Relaxed crystal structures

NiZnAl2 (Pnma), relaxed in r2SCAN:
{"group": "Pnma", "cell": {"a": 6.883, "b": 7.256, "c": 4.546}, "sites": [["Ni", "4c", 0.8651, 0.25, 0.9292], ["Zn", "4c", 0.0129, 0.25, 0.4183], ["Al", "8d", 0.168, 0.0671, 0.9041]]}

NiZnAl2 (P42/mnm), relaxed in r2SCAN:
{"group": "P4_2/mnm", "cell": {"a": 6.238, "c": 6.114}, "sites": [["Ni", "4f", 0.3558, 0.3558, 0], ["Zn", "4c", 0, 0.5, 0], ["Al", "8j", 0.1577, 0.1577, 0.2525]]}

NiZnAl2 (P4/mmm), relaxed in r2SCAN:
{"group": "P4/mmm", "cell": {"a": 2.757, "c": 7.109}, "sites": [["Ni", "1a", 0, 0, 0], ["Zn", "1b", 0, 0, 0.5], ["Al", "2h", 0.5, 0.5, 0.2165]]}

Ni4Zn3Al6Si (P63/mmc), relaxed in r2SCAN:
{"group": "P6_3/mmc", "cell": {"a": 7.634, "c": 7.382}, "sites": [["Ni", "2d", "1/3", "2/3", 0.75], ["Ni", "6h", 0.1176, 0.2352, 0.25], ["Si", "2a", 0, 0, 0], ["Zn", "6h", 0.4678, 0.9356, 0.25], ["Al", "12k", 0.1963, 0.3926, 0.9448]]}

Ta2NiRu (Fm-3m), relaxed in r2SCAN:
{"group": "Fm-3m", "cell": {"a": 6.226}, "sites": [["Ta", "8c", 0.25, 0.25, 0.25], ["Ni", "4a", 0, 0, 0], ["Ru", "4b", 0.5, 0.5, 0.5]]}

Hf2NiRu (Fm-3m), relaxed in r2SCAN:
{"group": "Fm-3m", "cell": {"a": 6.413}, "sites": [["Hf", "8c", 0.25, 0.25, 0.25], ["Ni", "4a", 0, 0, 0], ["Ru", "4b", 0.5, 0.5, 0.5]]}

Ta2Ni3Be (P63/mmc), relaxed in r2SCAN:
{"group": "P6_3/mmc", "cell": {"a": 4.765, "c": 7.476}, "sites": [["Ta", "4f", "1/3", "2/3", 0.0573], ["Be", "2a", 0, 0, 0], ["Ni", "6h", 0.833, 0.666, 0.25]]}

Ta2Ni2RuSi (Cmcm), relaxed in r2SCAN:
{"group": "Cmcm", "cell": {"a": 4.808, "b": 8.763, "c": 7.662}, "sites": [["Ta", "8f", 0, 0.3346, 0.0606], ["Si", "4a", 0, 0, 0], ["Ru", "4c", 0, 0.8236, 0.25], ["Ni", "8g", 0.2523, 0.0774, 0.25]]}

WNiP (P-62m), relaxed in PBEsol:
{"group": "P-62m", "cell": {"a": 5.783, "c": 3.748}, "sites": [["W", "3g", 0.585, 0, 0.5], ["Ni", "3f", 0.252, 0, 0], ["P", "2c", "1/3", "2/3", 0], ["P", "1b", 0, 0, 0.5]]}

NiZnAl2 (P42/mnm), relaxed in PBEsol:
{"group": "P4_2/mnm", "cell": {"a": 6.219, "c": 6.125}, "sites": [["Ni", "4f", 0.3565, 0.3565, 0], ["Zn", "4c", 0, 0.5, 0], ["Al", "8j", 0.1583, 0.1583, 0.2521]]}
